Relaxed structures: Im-3m Fe(100) on I4/mmm WSi2(001)

5 cells of Fe(100) on 4 of WSi2(001), with [012] along [100]; the film is strained by +0.4% and +0.4% in the plane and −0.4% along its normal. The learned potential PET-MAD placed the film on the substrate, for up to three pairs of terminations. DFT then relaxed up to 6 Å on each side of the interface, with the rest of the substrate held and the rest of the film rigid, and the same atoms of each slab alone.

The interface (Fe45Si24W12), relaxed in r2SCAN+rVV10:
81
Lattice="6.4072 0 0 0 6.4072 0 0 0 38.4" pbc="T T F"
Si 1.607 1.6 7.579
Si 4.811 1.6 7.579
Si 1.607 4.804 7.579
Si 4.811 4.804 7.579
W 0.003 3.203 8.856
W 3.206 3.203 8.856
W 0.003 6.407 8.856
W 3.206 6.407 8.856
Si 1.605 1.6 10.106
Si 4.809 1.6 10.106
Si 1.605 4.804 10.106
Si 4.809 4.804 10.106
Si 0.001 3.203 11.411
Si 3.205 3.203 11.411
Si 0.001 6.406 11.411
Si 3.205 6.406 11.411
W 1.602 1.602 12.701
W 4.805 1.602 12.701
W 1.602 4.805 12.701
W 4.805 4.805 12.701
Si 0 0 14.01
Si 3.204 0 14.048
Si 0 3.204 14.005
Si 3.204 3.204 14.01
Si 1.611 1.554 15.398
Si 4.756 1.592 15.398
Si 1.65 4.816 15.398
Si 4.795 4.855 15.399
W 0 0 16.536
W 0 3.204 16.519
W 3.203 3.204 16.536
W 3.203 0.001 16.829
Si 5.56 1.499 18.216
Si 1.703 2.352 18.214
Si 4.704 4.049 18.217
Si 0.849 4.906 18.215
Fe 1.26 0.489 19.351
Fe 3.694 1.942 19.351
Fe 2.713 4.462 19.351
Fe 5.147 5.915 19.351
Fe 0.001 3.202 19.517
Fe 5.736 1.289 20.816
Fe 1.913 2.53 20.815
Fe 4.496 3.874 20.816
Fe 0.673 5.114 20.816
Fe 3.204 6.406 20.79
Fe 1.279 0.631 22.243
Fe 3.837 1.923 22.242
Fe 2.571 4.48 22.242
Fe 5.129 5.772 22.242
Fe 0.001 3.202 22.278
Fe 5.766 1.276 23.674
Fe 1.926 2.559 23.674
Fe 4.483 3.844 23.674
Fe 0.643 5.127 23.674
Fe 3.204 6.405 23.677
Fe 1.282 0.639 25.09
Fe 3.845 1.92 25.09
Fe 0.001 3.202 25.09
Fe 2.564 4.483 25.09
Fe 5.127 5.764 25.09
Fe 5.767 1.279 26.512
Fe 1.923 2.561 26.512
Fe 4.486 3.842 26.512
Fe 0.642 5.124 26.512
Fe 3.204 6.405 26.512
Fe 1.282 0.639 27.934
Fe 3.845 1.92 27.934
Fe 0.001 3.202 27.934
Fe 2.564 4.483 27.934
Fe 5.127 5.764 27.934
Fe 5.767 1.279 29.355
Fe 1.923 2.561 29.355
Fe 4.486 3.842 29.355
Fe 0.642 5.124 29.355
Fe 3.204 6.405 29.355
Fe 1.282 0.639 30.777
Fe 3.845 1.92 30.777
Fe 0.001 3.202 30.777
Fe 2.564 4.483 30.777
Fe 5.127 5.764 30.777

The strained slab of Im-3m Fe(100) alone (Fe45), relaxed in r2SCAN+rVV10:
45
Lattice="6.4072 0 0 0 6.4072 0 0 0 25.6" pbc="T T F"
Fe 1.283 0.637 7.163
Fe 3.846 1.919 7.163
Fe 0.002 3.2 7.163
Fe 2.565 4.481 7.163
Fe 5.127 5.763 7.163
Fe 5.768 1.278 8.511
Fe 1.924 2.56 8.511
Fe 4.487 3.841 8.511
Fe 0.642 5.122 8.511
Fe 3.205 6.404 8.511
Fe 1.283 0.637 9.956
Fe 3.846 1.919 9.956
Fe 0.002 3.2 9.956
Fe 2.565 4.482 9.956
Fe 5.128 5.763 9.956
Fe 5.768 1.278 11.384
Fe 1.924 2.56 11.384
Fe 4.487 3.841 11.384
Fe 0.642 5.122 11.384
Fe 3.205 6.404 11.384
Fe 1.283 0.637 12.8
Fe 3.846 1.919 12.8
Fe 0.002 3.2 12.8
Fe 2.565 4.482 12.8
Fe 5.128 5.763 12.8
Fe 5.768 1.278 14.222
Fe 1.924 2.56 14.222
Fe 4.487 3.841 14.222
Fe 0.642 5.122 14.222
Fe 3.205 6.404 14.222
Fe 1.283 0.637 15.644
Fe 3.846 1.919 15.644
Fe 0.002 3.2 15.644
Fe 2.565 4.482 15.644
Fe 5.128 5.763 15.644
Fe 5.768 1.278 17.065
Fe 1.924 2.56 17.065
Fe 4.487 3.841 17.065
Fe 0.642 5.122 17.065
Fe 3.205 6.404 17.065
Fe 1.283 0.637 18.487
Fe 3.846 1.919 18.487
Fe 0.002 3.2 18.487
Fe 2.565 4.482 18.487
Fe 5.128 5.763 18.487
